Relaxed structures: Fm-3m Rh(110) on Pna21 MgSiN2(010)

8 cells of Rh(110) on 3 of MgSiN2(010), with [1-10] along [100]; the film is strained by −1.7% and −2.0% in the plane and +1.5% along its normal. The learned potential PET-MAD placed the film on the substrate, for up to three pairs of terminations. DFT then relaxed up to 6 Å on each side of the interface, with the rest of the substrate held and the rest of the film rigid, and the same atoms of each slab alone.

The strained slab of Fm-3m Rh(110) alone (Rh72), relaxed in r2SCAN+rVV10:
72
Lattice="0 5.2609 0 -14.9217 0 0 0 0 24" pbc="T T F"
Rh -14.229 2.331 6.687
Rh -10.499 2.331 6.687
Rh -6.768 2.331 6.687
Rh -3.038 2.331 6.687
Rh -14.229 4.961 6.687
Rh -10.499 4.961 6.688
Rh -6.768 4.961 6.687
Rh -3.038 4.961 6.687
Rh -12.364 1.016 7.936
Rh -8.634 1.016 7.936
Rh -4.903 1.016 7.936
Rh -1.173 1.016 7.936
Rh -12.364 3.646 7.936
Rh -8.634 3.646 7.936
Rh -4.903 3.646 7.936
Rh -1.173 3.646 7.936
Rh -14.23 2.331 9.29
Rh -10.499 2.331 9.29
Rh -6.769 2.331 9.29
Rh -3.038 2.331 9.29
Rh -14.23 4.962 9.29
Rh -10.499 4.962 9.29
Rh -6.769 4.962 9.29
Rh -3.038 4.962 9.29
Rh -12.364 1.016 10.675
Rh -8.634 1.016 10.675
Rh -4.904 1.016 10.675
Rh -1.173 1.016 10.675
Rh -12.364 3.647 10.675
Rh -8.634 3.647 10.675
Rh -4.904 3.647 10.675
Rh -1.173 3.647 10.675
Rh -14.23 2.332 12.012
Rh -10.499 2.332 12.012
Rh -6.769 2.332 12.012
Rh -3.039 2.332 12.012
Rh -14.23 4.962 12.012
Rh -10.499 4.962 12.012
Rh -6.769 4.962 12.012
Rh -3.039 4.962 12.012
Rh -12.364 1.016 13.32
Rh -8.634 1.016 13.32
Rh -4.904 1.016 13.32
Rh -1.173 1.016 13.32
Rh -12.364 3.647 13.32
Rh -8.634 3.647 13.32
Rh -4.904 3.647 13.32
Rh -1.173 3.647 13.32
Rh -14.228 2.332 14.702
Rh -10.498 2.332 14.702
Rh -6.767 2.332 14.702
Rh -3.037 2.332 14.702
Rh -14.228 4.962 14.702
Rh -10.498 4.962 14.702
Rh -6.767 4.962 14.702
Rh -3.037 4.962 14.702
Rh -12.362 1.014 16.075
Rh -8.632 1.014 16.075
Rh -4.901 1.014 16.075
Rh -1.171 1.014 16.075
Rh -12.362 3.644 16.075
Rh -8.632 3.644 16.075
Rh -4.901 3.644 16.075
Rh -1.171 3.644 16.075
Rh -14.226 2.328 17.312
Rh -10.496 2.328 17.312
Rh -6.765 2.328 17.312
Rh -3.035 2.328 17.312
Rh -14.226 4.959 17.312
Rh -10.496 4.959 17.312
Rh -6.765 4.959 17.312
Rh -3.035 4.959 17.312

The interface (Mg36N72Rh72Si36), relaxed in r2SCAN+rVV10:
216
Lattice="0 5.2609 0 -14.9217 0 0 0 0 44.8" pbc="T T F"
N -14.253 2.891 7.151
N -9.279 2.891 7.151
N -4.306 2.891 7.151
Mg -9.999 4.757 7.306
Mg -5.025 4.757 7.306
Mg -0.051 4.757 7.306
Si -12.716 3.144 7.631
Si -7.742 3.144 7.631
Si -2.768 3.144 7.631
N -12.012 4.677 7.572
N -7.038 4.677 7.572
N -2.064 4.677 7.572
N -12.038 2.048 8.755
N -7.064 2.048 8.755
N -2.09 2.048 8.755
Si -12.505 0.367 8.94
Si -7.532 0.367 8.94
Si -2.558 0.367 8.94
Mg -9.982 2.175 8.923
Mg -5.009 2.175 8.923
Mg -0.035 2.175 8.923
N -14.232 0.256 9.126
N -9.258 0.256 9.126
N -4.284 0.256 9.126
N -11.746 5.019 10.379
N -6.772 5.019 10.379
N -1.798 5.019 10.379
Mg -12.438 3.079 10.578
Mg -7.464 3.079 10.578
Mg -2.49 3.079 10.578
Si -10.015 4.893 10.558
Si -5.041 4.893 10.558
Si -0.067 4.893 10.558
N -14.549 3.203 10.752
N -9.575 3.203 10.752
N -4.601 3.203 10.752
N -14.541 0.576 11.971
N -9.567 0.576 11.971
N -4.593 0.576 11.971
Mg -12.437 0.441 12.186
Mg -7.463 0.441 12.186
Mg -2.489 0.441 12.186
Si -10.012 2.261 12.169
Si -5.038 2.261 12.169
Si -0.065 2.261 12.169
N -11.741 2.373 12.361
N -6.767 2.373 12.361
N -1.793 2.373 12.361
N -14.228 2.888 13.594
N -9.254 2.888 13.594
N -4.28 2.888 13.594
Si -12.499 3 13.786
Si -7.525 3 13.786
Si -2.551 3 13.786
Mg -9.95 4.82 13.769
Mg -4.976 4.82 13.769
Mg -0.003 4.82 13.769
N -12.052 4.688 13.979
N -7.078 4.688 13.979
N -2.104 4.688 13.979
N -12.052 2.057 15.199
N -7.078 2.057 15.199
N -2.104 2.057 15.199
Si -12.499 0.37 15.392
Si -7.525 0.37 15.392
Si -2.551 0.37 15.392
Mg -9.95 2.189 15.408
Mg -4.976 2.189 15.408
Mg -0.003 2.189 15.408
N -14.228 0.257 15.584
N -9.254 0.257 15.584
N -4.28 0.257 15.584
N -11.741 5.004 16.816
N -6.767 5.004 16.816
N -1.793 5.004 16.816
Mg -12.437 3.072 16.992
Mg -7.463 3.072 16.992
Mg -2.489 3.072 16.992
Si -10.012 4.891 17.009
Si -5.038 4.891 17.009
Si -0.065 4.891 17.009
N -14.539 3.204 17.201
N -9.565 3.204 17.201
N -4.591 3.204 17.201
N -14.539 0.573 18.421
N -9.565 0.573 18.421
N -4.591 0.573 18.421
Mg -12.437 0.441 18.631
Mg -7.463 0.441 18.631
Mg -2.489 0.441 18.631
Si -10.012 2.261 18.614
Si -5.038 2.261 18.614
Si -0.065 2.261 18.614
N -11.741 2.373 18.806
N -6.767 2.373 18.806
N -1.793 2.373 18.806
N -14.228 2.888 20.039
N -9.254 2.888 20.039
N -4.28 2.888 20.039
Si -12.491 3.004 20.237
Si -7.524 2.986 20.241
Si -2.559 3.009 20.215
Mg -9.938 4.827 20.221
Mg -4.988 4.806 20.219
Mg -0.004 4.823 20.203
N -12.042 4.694 20.426
N -7.087 4.674 20.435
N -2.114 4.695 20.391
N -2.141 2.065 21.63
N -7.074 2.032 21.654
N -12.021 2.072 21.654
Si -12.485 0.387 21.831
Si -2.567 0.372 21.802
Mg -4.976 2.145 21.848
Mg -0.047 2.205 21.843
Si -7.512 0.342 21.858
Mg -9.902 2.211 21.869
N -4.283 0.207 22.048
N -14.214 0.3 21.999
N -9.251 0.262 22.06
N -1.77 4.971 23.155
N -11.773 4.992 23.272
N -6.725 4.98 23.28
Mg -12.51 3.084 23.447
Mg -2.606 3.112 23.389
Si -0.07 4.912 23.386
Si -10.054 4.89 23.459
Si -4.991 4.862 23.53
Mg -7.266 2.955 23.552
N -14.55 3.254 23.615
N -4.698 3.139 23.685
N -9.43 3.255 23.671
N -9.641 0.611 24.846
N -14.672 0.679 24.792
N -4.301 0.524 24.856
Si -10.102 2.267 24.915
Mg -7.695 0.176 24.97
Mg -2.131 0.437 24.992
Si -0.218 2.386 25.014
Mg -12.55 0.457 25.133
Si -4.862 2.146 25.156
N -11.778 2.402 25.185
N -1.93 2.506 25.158
N -6.624 2.036 25.432
Rh -3.246 3.033 26.704
Rh -14.534 0.525 26.948
Rh -10.569 0.493 26.912
Rh -10.771 3.137 26.944
Rh -3.542 0.405 26.981
Rh -14.467 3.206 27.029
Rh -6.983 3.318 26.961
Rh -6.907 0.739 27.13
Rh -12.605 4.521 28.249
Rh -1.459 4.484 28.246
Rh -12.627 1.871 28.274
Rh -8.863 1.902 28.325
Rh -1.451 1.857 28.271
Rh -8.856 4.521 28.279
Rh -5.104 1.92 28.39
Rh -5.185 4.485 28.378
Rh -14.489 0.571 29.583
Rh -10.739 0.572 29.583
Rh -3.287 0.551 29.619
Rh -10.763 3.203 29.606
Rh -3.255 3.197 29.629
Rh -7.026 0.576 29.714
Rh -14.48 3.192 29.686
Rh -7.034 3.21 29.663
Rh -12.611 1.876 31.002
Rh -8.903 1.881 31.024
Rh -5.139 1.879 31.038
Rh -1.419 1.875 31.009
Rh -12.613 4.519 30.998
Rh -8.901 4.509 31.014
Rh -5.145 4.506 31.034
Rh -1.418 4.514 31.009
Rh -14.479 0.564 32.375
Rh -10.749 0.564 32.375
Rh -7.018 0.564 32.375
Rh -3.288 0.564 32.375
Rh -14.479 3.195 32.375
Rh -10.749 3.195 32.375
Rh -7.018 3.195 32.375
Rh -3.288 3.195 32.375
Rh -12.614 1.879 33.684
Rh -8.883 1.879 33.684
Rh -5.153 1.879 33.684
Rh -1.422 1.879 33.684
Rh -12.614 4.51 33.684
Rh -8.883 4.51 33.684
Rh -5.153 4.51 33.684
Rh -1.422 4.51 33.684
Rh -14.477 0.564 35.065
Rh -10.747 0.564 35.065
Rh -7.017 0.564 35.065
Rh -3.286 0.564 35.065
Rh -14.477 3.195 35.065
Rh -10.747 3.195 35.065
Rh -7.017 3.195 35.065
Rh -3.286 3.195 35.065
Rh -12.611 1.877 36.438
Rh -8.881 1.877 36.438
Rh -5.151 1.877 36.438
Rh -1.42 1.877 36.438
Rh -12.611 4.507 36.438
Rh -8.881 4.507 36.438
Rh -5.151 4.507 36.438
Rh -1.42 4.507 36.438
Rh -14.476 0.561 37.675
Rh -10.745 0.561 37.675
Rh -7.015 0.561 37.675
Rh -3.284 0.561 37.675
Rh -14.476 3.191 37.675
Rh -10.745 3.191 37.675
Rh -7.015 3.191 37.675
Rh -3.284 3.191 37.675
